Relaxed crystal structures

Cd2MnO4 (Pbam), relaxed in r2SCAN+U:
{"group": "Pbam", "cell": {"a": 5.476, "b": 9.733, "c": 3.015}, "sites": [["Cd", "4g", 0.0586, 0.3252, 0], ["Mn", "2b", 0, 0, 0.5], ["O", "4g", 0.2168, 0.041, 0], ["O", "4h", 0.1266, 0.8184, 0.5]]}

MnTaO4 (I41md), relaxed in r2SCAN+U:
{"group": "I4_1md", "cell": {"a": 6.719, "c": 5.971}, "sites": [["Mn", "4a", 0, 0, 0], ["Ta", "4a", 0, 0, 0.509], ["O", "8b", 0, 0.3141, 0.0044], ["O", "8b", 0, 0.302, 0.5024]]}

MnRuO4 (I41md), relaxed in r2SCAN+U:
{"group": "I4_1md", "cell": {"a": 6.332, "c": 5.965}, "sites": [["Mn", "4a", 0, 0, 0], ["Ru", "4a", 0, 0, 0.502], ["O", "8b", 0, 0.3045, 0.0119], ["O", "8b", 0, 0.3056, 0.498]]}

Mn2GeO5 (C2/c), relaxed in r2SCAN+U:
{"group": "C2/c", "cell": {"a": 7.55, "b": 8.043, "c": 7.021, "beta": 117.19}, "sites": [["Mn", "4a", 0, 0, 0], ["Mn", "4c", 0.25, 0.25, 0], ["Ge", "4e", 0, 0.3996, 0.25], ["O", "4e", 0, 0.9084, 0.25], ["O", "8f", 0.0385, 0.2689, 0.075], ["O", "8f", 0.292, 0.03, 0.1279]]}

MnRu2O6 (P42/mnm), relaxed in r2SCAN:
{"group": "P4_2/mnm", "cell": {"a": 4.479, "c": 9.082}, "sites": [["Mn", "2a", 0, 0, 0], ["Ru", "4e", 0, 0, 0.3323], ["O", "4f", 0.3022, 0.3022, 0], ["O", "8j", 0.3067, 0.3067, 0.3384]]}

Mn3Ru2O10 (P42/mnm), relaxed in r2SCAN+U:
{"group": "P4_2/mnm", "cell": {"a": 4.495, "c": 14.793}, "sites": [["Mn", "2a", 0, 0, 0], ["Ru", "4e", 0, 0, 0.1983], ["Mn", "4e", 0, 0, 0.4033], ["O", "4f", 0.3087, 0.3087, 0], ["O", "8j", 0.3059, 0.3059, 0.1977], ["O", "8j", 0.304, 0.304, 0.4023]]}
